Relaxed structures from a DFT study of the etch step (*Si)SiCl3 + Cl(g) → *Si• + SiCl4(g) (Cl• breaking the last Si-Si back bond; once the site has reacted with 2 Cl2; Ge in place of one of the site's Si neighbours) on Si(100)-(2×1), with one Cl on each dimer atom

They can include metastable forms and reference structures, such as a clean host or a free molecule. Learned potentials proposed many of the starting structures, and made any amorphous part.

A slab (Cl13GeH16Si55, net moment 1 μB), relaxed in r2SCAN+rVV10 with the first 32 atoms held:
85
Lattice="10.8715 0 0 0 10.8715 0 0 0 27.5" pbc="T T F"
H 0.805 0.805 6.004
H 6.24 0.804 6
H 1.913 1.913 6.004
H 7.35 1.914 6
H 3.523 3.523 6.004
H 8.958 3.522 6
H 4.63 4.63 6.004
H 10.068 4.632 6
H 0.804 6.24 6
H 6.241 6.241 6.004
H 1.914 7.35 6
H 7.348 7.348 6.004
H 3.522 8.958 6
H 8.959 8.959 6.004
H 4.632 10.068 6
H 10.066 10.066 6.004
Si 0 0 6.927
Si 5.436 0 6.927
Si 2.718 2.718 6.927
Si 8.154 2.718 6.927
Si 0 5.436 6.927
Si 5.436 5.436 6.927
Si 2.718 8.154 6.927
Si 8.154 8.154 6.927
Si 4.077 1.359 8.286
Si 9.513 1.359 8.286
Si 1.359 4.077 8.286
Si 6.795 4.077 8.286
Si 4.077 6.795 8.286
Si 9.513 6.795 8.286
Si 1.359 9.513 8.286
Si 6.795 9.513 8.286
Si 8.146 0.021 9.636
Si 10.858 2.724 9.629
Si 2.711 5.461 9.648
Si 8.097 5.45 9.628
Si 0.059 8.125 9.643
Si 5.409 8.151 9.643
Si 5.459 2.715 9.651
Si 2.746 10.842 9.667
Si 9.412 4.044 10.943
Si 9.568 9.533 10.896
Si 1.399 1.4 10.957
Si 4.13 4.144 10.959
Si 6.736 6.799 11.009
Si 6.782 1.344 11.056
Si 1.415 6.805 11.097
Si 4.058 9.427 11.086
Si 10.734 5.444 12.222
Si 8.178 8.199 12.194
Si 2.82 2.771 12.27
Si 0.067 10.863 12.254
Si 8.137 2.708 12.443
Si 5.444 10.792 12.397
Si 5.38 5.463 12.457
Si 2.789 8.09 12.636
Ge 1.141 3.954 13.524
Si 4.028 1.298 13.644
Si 9.463 6.85 13.597
Si 9.574 1.277 13.663
Si 6.957 9.519 13.687
Si 6.763 4.116 13.779
Si 1.332 9.561 13.783
Si 4.238 6.789 14.128
Si 0.442 2.169 14.912
Cl 1.325 5.692 14.941
Si 7.8 5.895 14.93
Si 10.373 8.599 14.878
Si 8.771 10.373 14.924
Si 2.2 0.543 14.957
Si 5.295 2.707 14.975
Si 6.243 7.737 14.984
Cl 3.606 3.573 15.833
Cl 6.262 1.782 16.5
Si 3.593 6.319 16.477
Cl 8.564 5.337 16.747
Cl 3.223 8.329 16.709
Cl 0.072 2.836 16.804
Cl 10.712 8.09 16.834
Cl 6.495 8.658 16.837
Cl 8.828 0.04 16.911
Cl 2.67 0.437 16.95
Cl 5.375 5.762 17.37
Cl 2.286 5.554 17.882
Cl 5.278 9.817 19.103

A slab (Cl13GeH16Si55, net moment 1 μB), relaxed in r2SCAN+rVV10 with the first 32 atoms held:
85
Lattice="10.8715 0 0 0 10.8715 0 0 0 27.5" pbc="T T F"
H 0.805 0.805 6.004
H 6.24 0.804 6
H 1.913 1.913 6.004
H 7.35 1.914 6
H 3.523 3.523 6.004
H 8.958 3.522 6
H 4.63 4.63 6.004
H 10.068 4.632 6
H 0.804 6.24 6
H 6.241 6.241 6.004
H 1.914 7.35 6
H 7.348 7.348 6.004
H 3.522 8.958 6
H 8.959 8.959 6.004
H 4.632 10.068 6
H 10.066 10.066 6.004
Si 0 0 6.927
Si 5.436 0 6.927
Si 2.718 2.718 6.927
Si 8.154 2.718 6.927
Si 0 5.436 6.927
Si 5.436 5.436 6.927
Si 2.718 8.154 6.927
Si 8.154 8.154 6.927
Si 4.077 1.359 8.286
Si 9.513 1.359 8.286
Si 1.359 4.077 8.286
Si 6.795 4.077 8.286
Si 4.077 6.795 8.286
Si 9.513 6.795 8.286
Si 1.359 9.513 8.286
Si 6.795 9.513 8.286
Si 8.146 0.02 9.636
Si 10.858 2.724 9.629
Si 2.712 5.46 9.648
Si 8.096 5.451 9.628
Si 0.06 8.125 9.643
Si 5.409 8.151 9.644
Si 5.459 2.715 9.651
Si 2.746 10.842 9.667
Si 9.411 4.044 10.943
Si 9.567 9.533 10.895
Si 1.399 1.4 10.956
Si 4.13 4.144 10.959
Si 6.736 6.8 11.011
Si 6.782 1.344 11.055
Si 1.417 6.805 11.098
Si 4.058 9.426 11.087
Si 10.734 5.444 12.22
Si 8.178 8.201 12.196
Si 2.819 2.771 12.269
Si 0.067 10.864 12.253
Si 8.138 2.706 12.441
Si 5.444 10.793 12.396
Si 5.38 5.462 12.459
Si 2.792 8.09 12.64
Ge 1.141 3.955 13.522
Si 4.027 1.297 13.642
Si 9.465 6.852 13.596
Si 9.575 1.276 13.664
Si 6.957 9.524 13.688
Si 6.763 4.111 13.778
Si 1.331 9.561 13.78
Si 4.242 6.788 14.134
Si 0.442 2.17 14.911
Cl 1.332 5.697 14.933
Si 7.805 5.887 14.924
Si 10.374 8.6 14.879
Si 8.772 10.375 14.927
Si 2.198 0.542 14.955
Si 5.293 2.705 14.975
Si 6.256 7.735 14.981
Cl 3.602 3.573 15.826
Cl 6.257 1.783 16.503
Si 3.61 6.321 16.49
Cl 8.574 5.335 16.742
Cl 3.264 8.334 16.739
Cl 0.075 2.836 16.804
Cl 10.728 8.096 16.833
Cl 8.828 0.044 16.913
Cl 2.664 0.436 16.948
Cl 6.547 8.609 16.852
Cl 5.384 5.735 17.379
Cl 2.287 5.563 17.881
Cl 5.375 9.919 19.034

A slab (Cl13GeH16Si55, net moment 1 μB), relaxed in r2SCAN+rVV10 with the first 32 atoms held:
85
Lattice="10.8715 0 0 0 10.8715 0 0 0 27.5" pbc="T T F"
H 0.805 0.805 6.004
H 6.24 0.804 6
H 1.913 1.913 6.004
H 7.35 1.914 6
H 3.523 3.523 6.004
H 8.958 3.522 6
H 4.63 4.63 6.004
H 10.068 4.632 6
H 0.804 6.24 6
H 6.241 6.241 6.004
H 1.914 7.35 6
H 7.348 7.348 6.004
H 3.522 8.958 6
H 8.959 8.959 6.004
H 4.632 10.068 6
H 10.066 10.066 6.004
Si 0 0 6.927
Si 5.436 0 6.927
Si 2.718 2.718 6.927
Si 8.154 2.718 6.927
Si 0 5.436 6.927
Si 5.436 5.436 6.927
Si 2.718 8.154 6.927
Si 8.154 8.154 6.927
Si 4.077 1.359 8.286
Si 9.513 1.359 8.286
Si 1.359 4.077 8.286
Si 6.795 4.077 8.286
Si 4.077 6.795 8.286
Si 9.513 6.795 8.286
Si 1.359 9.513 8.286
Si 6.795 9.513 8.286
Si 8.146 0.021 9.637
Si 10.858 2.724 9.63
Si 8.098 5.45 9.628
Si 2.711 5.46 9.648
Si 0.058 8.125 9.643
Si 5.408 8.152 9.643
Si 5.459 2.715 9.651
Si 2.746 10.842 9.667
Si 9.412 4.043 10.944
Si 9.568 9.533 10.897
Si 1.399 1.399 10.958
Si 4.129 4.143 10.957
Si 6.736 6.798 11.007
Si 6.783 1.345 11.057
Si 1.413 6.804 11.097
Si 4.057 9.426 11.087
Si 10.733 5.443 12.224
Si 8.179 8.197 12.194
Si 2.82 2.771 12.27
Si 0.068 10.862 12.256
Si 8.138 2.708 12.444
Si 5.444 10.792 12.397
Si 5.38 5.463 12.452
Si 2.787 8.089 12.635
Ge 1.142 3.953 13.526
Si 4.029 1.298 13.644
Si 9.461 6.849 13.599
Si 9.575 1.276 13.665
Si 6.957 9.518 13.685
Si 6.764 4.119 13.778
Si 1.333 9.559 13.786
Si 4.235 6.786 14.121
Si 0.443 2.166 14.915
Cl 1.324 5.692 14.945
Si 7.797 5.899 14.933
Si 10.371 8.598 14.879
Si 8.77 10.372 14.923
Si 2.203 0.541 14.958
Si 5.298 2.708 14.974
Si 6.235 7.736 14.979
Cl 3.61 3.571 15.837
Cl 6.271 1.789 16.499
Si 3.583 6.307 16.468
Cl 3.193 8.315 16.697
Cl 0.069 2.832 16.806
Cl 8.559 5.337 16.75
Cl 10.699 8.086 16.836
Cl 6.457 8.693 16.822
Cl 8.825 0.033 16.912
Cl 2.683 0.435 16.95
Cl 5.371 5.78 17.37
Cl 2.287 5.537 17.883
Cl 5.258 9.725 19.116

A slab (Cl9GeH16Si54), relaxed in r2SCAN+rVV10 with the first 32 atoms held:
80
Lattice="10.8715 0 0 0 10.8715 0 0 0 27.5" pbc="T T F"
H 0.805 0.805 6.004
H 6.24 0.804 6
H 1.913 1.913 6.004
H 7.35 1.914 6
H 3.523 3.523 6.004
H 8.958 3.522 6
H 4.63 4.63 6.004
H 10.068 4.632 6
H 0.804 6.24 6
H 6.241 6.241 6.004
H 1.914 7.35 6
H 7.348 7.348 6.004
H 3.522 8.958 6
H 8.959 8.959 6.004
H 4.632 10.068 6
H 10.066 10.066 6.004
Si 0 0 6.927
Si 5.436 0 6.927
Si 2.718 2.718 6.927
Si 8.154 2.718 6.927
Si 0 5.436 6.927
Si 5.436 5.436 6.927
Si 2.718 8.154 6.927
Si 8.154 8.154 6.927
Si 4.077 1.359 8.286
Si 9.513 1.359 8.286
Si 1.359 4.077 8.286
Si 6.795 4.077 8.286
Si 4.077 6.795 8.286
Si 9.513 6.795 8.286
Si 1.359 9.513 8.286
Si 6.795 9.513 8.286
Si 2.733 0 9.627
Si 8.136 0.02 9.65
Si 10.858 2.735 9.641
Si 8.151 5.419 9.649
Si 2.697 5.457 9.639
Si 0.02 8.136 9.645
Si 5.427 8.163 9.633
Si 5.466 2.692 9.65
Si 1.37 1.374 10.941
Si 4.074 4.074 10.919
Si 9.517 9.516 10.939
Si 6.762 6.784 10.967
Si 4.122 9.558 11.009
Si 6.812 1.364 11.096
Si 9.495 4.056 11.05
Si 1.369 6.8 11.069
Si 0.002 0.018 12.264
Si 2.755 2.717 12.266
Si 5.378 5.411 12.303
Si 8.148 8.151 12.255
Si 10.831 5.428 12.411
Si 2.757 8.237 12.364
Si 8.174 2.709 12.509
Si 5.467 10.854 12.48
Si 4.018 1.383 13.719
Ge 1.275 3.905 13.679
Si 6.728 4.146 13.745
Si 9.441 6.82 13.691
Si 4.165 6.904 13.668
Si 1.339 9.577 13.68
Si 9.576 1.252 13.799
Si 6.905 9.449 13.773
Si 10.484 8.542 14.866
Si 2.236 0.467 14.958
Si 0.5 2.128 15.026
Si 7.653 5.94 14.956
Cl 2.719 6.089 14.961
Si 5.966 7.669 14.963
Si 8.783 10.228 14.991
Si 5.342 2.773 15.056
Cl 6.611 1.57 16.131
Cl 4.235 3.723 16.496
Cl 0.198 7.936 16.747
Cl 8.14 5.412 16.885
Cl 5.406 8.126 16.887
Cl 2.793 10.816 16.87
Cl 0.037 2.683 16.95
Cl 8.625 10.365 17.049

A slab (Cl9GeH16Si54, net moment 1 μB), relaxed in r2SCAN+rVV10 with the first 32 atoms held:
80
Lattice="10.8715 0 0 0 10.8715 0 0 0 27.5" pbc="T T F"
H 0.805 0.805 6.004
H 6.24 0.804 6
H 1.913 1.913 6.004
H 7.35 1.914 6
H 3.523 3.523 6.004
H 8.958 3.522 6
H 4.63 4.63 6.004
H 10.068 4.632 6
H 0.804 6.24 6
H 6.241 6.241 6.004
H 1.914 7.35 6
H 7.348 7.348 6.004
H 3.522 8.958 6
H 8.959 8.959 6.004
H 4.632 10.068 6
H 10.066 10.066 6.004
Si 0 0 6.927
Si 5.436 0 6.927
Si 2.718 2.718 6.927
Si 8.154 2.718 6.927
Si 0 5.436 6.927
Si 5.436 5.436 6.927
Si 2.718 8.154 6.927
Si 8.154 8.154 6.927
Si 4.077 1.359 8.286
Si 9.513 1.359 8.286
Si 1.359 4.077 8.286
Si 6.795 4.077 8.286
Si 4.077 6.795 8.286
Si 9.513 6.795 8.286
Si 1.359 9.513 8.286
Si 6.795 9.513 8.286
Si 8.137 0.02 9.647
Si 5.467 2.693 9.648
Si 10.855 2.735 9.641
Si 2.697 5.455 9.638
Si 0.022 8.135 9.643
Si 5.427 8.16 9.634
Si 2.734 10.87 9.626
Si 8.144 5.422 9.661
Si 1.36 1.361 10.938
Si 4.07 4.067 10.918
Si 9.512 9.509 10.934
Si 6.742 6.777 10.989
Si 4.122 9.555 11.004
Si 6.815 1.365 11.09
Si 9.5 4.062 11.056
Si 1.371 6.8 11.066
Si 10.865 0.008 12.265
Si 2.751 2.707 12.256
Si 5.342 5.4 12.335
Si 8.149 8.146 12.259
Si 10.853 5.427 12.421
Si 2.758 8.236 12.362
Si 8.175 2.712 12.504
Si 5.476 10.847 12.468
Si 4.022 1.368 13.698
Ge 1.346 3.95 13.696
Si 6.73 4.14 13.746
Si 9.451 6.818 13.693
Si 4.152 6.929 13.71
Si 1.338 9.573 13.681
Si 9.586 1.269 13.798
Si 6.93 9.471 13.771
Si 2.24 0.467 14.949
Si 10.476 8.553 14.875
Si 0.522 2.158 15.003
Si 5.327 2.769 15.039
Si 7.662 5.936 14.953
Si 5.998 7.691 14.959
Si 8.794 10.261 14.995
Cl 2.736 6.359 15.14
Cl 6.548 1.583 16.183
Cl 4.151 3.762 16.393
Cl 0.144 7.964 16.774
Cl 0.064 2.68 16.939
Cl 8.137 5.407 16.884
Cl 5.459 8.136 16.891
Cl 2.792 10.818 16.862
Cl 8.622 10.406 17.05

A slab (Cl9GeH16Si54, net moment 1 μB), relaxed in r2SCAN+rVV10 with the first 32 atoms held:
80
Lattice="10.8715 0 0 0 10.8715 0 0 0 27.5" pbc="T T F"
H 0.805 0.805 6.004
H 6.24 0.804 6
H 1.913 1.913 6.004
H 7.35 1.914 6
H 3.523 3.523 6.004
H 8.958 3.522 6
H 4.63 4.63 6.004
H 10.068 4.632 6
H 0.804 6.24 6
H 6.241 6.241 6.004
H 1.914 7.35 6
H 7.348 7.348 6.004
H 3.522 8.958 6
H 8.959 8.959 6.004
H 4.632 10.068 6
H 10.066 10.066 6.004
Si 0 0 6.927
Si 5.436 0 6.927
Si 2.718 2.718 6.927
Si 8.154 2.718 6.927
Si 0 5.436 6.927
Si 5.436 5.436 6.927
Si 2.718 8.154 6.927
Si 8.154 8.154 6.927
Si 4.077 1.359 8.286
Si 9.513 1.359 8.286
Si 1.359 4.077 8.286
Si 6.795 4.077 8.286
Si 4.077 6.795 8.286
Si 9.513 6.795 8.286
Si 1.359 9.513 8.286
Si 6.795 9.513 8.286
Si 8.136 0.017 9.65
Si 5.465 2.686 9.647
Si 10.864 2.727 9.637
Si 8.152 5.422 9.624
Si 2.695 5.456 9.639
Si 0.018 8.136 9.645
Si 5.418 8.169 9.641
Si 2.734 0.003 9.659
Si 4.094 4.088 10.911
Si 6.79 6.792 10.938
Si 9.517 9.516 10.942
Si 1.376 1.402 10.984
Si 9.462 4.035 11.004
Si 6.791 1.339 11.094
Si 1.355 6.789 11.068
Si 4.087 9.517 11.058
Si 0.014 0.002 12.273
Si 2.781 2.782 12.308
Si 5.43 5.419 12.262
Si 10.759 5.43 12.349
Si 8.137 8.164 12.266
Si 2.745 8.154 12.438
Si 8.174 2.684 12.478
Si 5.443 10.841 12.498
Si 4.016 1.405 13.742
Ge 1.208 3.983 13.688
Si 6.764 4.135 13.701
Si 4.207 6.799 13.66
Si 9.432 6.825 13.694
Si 1.337 9.557 13.705
Si 9.554 1.227 13.785
Si 6.872 9.433 13.8
Si 7.653 5.923 14.946
Si 10.462 8.551 14.89
Si 2.225 0.473 14.964
Si 0.463 2.127 15.01
Si 5.365 2.821 15.036
Si 5.937 7.622 14.97
Si 8.75 10.231 14.999
Cl 1.832 5.569 15.112
Cl 6.57 1.628 16.188
Cl 4.315 3.96 16.375
Cl 0.16 8.034 16.799
Cl 2.781 0.003 16.888
Cl 0.03 2.688 16.933
Cl 8.165 5.384 16.865
Cl 5.401 8.08 16.905
Cl 8.589 10.405 17.052
